Relaxed structures from a DFT study of the Si-rich antiphase boundary on (0 0 1) with displacement vector 1/3[0 0 -1] in C11b WSi2

They can include metastable forms and reference structures, such as a clean host or a free molecule. Learned potentials proposed many of the starting structures, and made any amorphous part.

The faulted cell (Si20W9), relaxed in r2SCAN:
29
Lattice="3.2116 0 0.0009 0 3.2116 0.0001 1.6168 1.6074 37.6901" pbc="T T T"
W 0 0 0
Si 1.606 1.606 1.291
Si 3.211 3.212 2.613
W 1.605 1.606 3.905
Si 3.211 3.211 5.193
Si 1.605 1.606 6.517
W 3.211 3.211 7.817
Si 1.606 1.606 9.128
Si 3.216 3.212 10.398
Si 1.615 1.607 11.669
W 3.222 3.213 12.979
Si 1.616 1.607 14.281
Si 3.222 3.213 15.603
W 1.617 1.607 16.891
Si 3.223 3.213 18.184
Si 1.617 1.607 19.506
W 3.223 3.213 20.799
Si 1.617 1.607 22.087
Si 3.223 3.213 23.409
W 1.618 1.607 24.711
Si 3.224 3.213 26.021
Si 1.623 1.608 27.291
Si 3.234 3.215 28.561
W 1.629 1.609 29.872
Si 3.235 3.215 31.173
Si 1.629 1.609 32.496
W 3.234 3.215 33.784
Si 1.628 1.609 35.076
Si 3.234 3.215 36.399
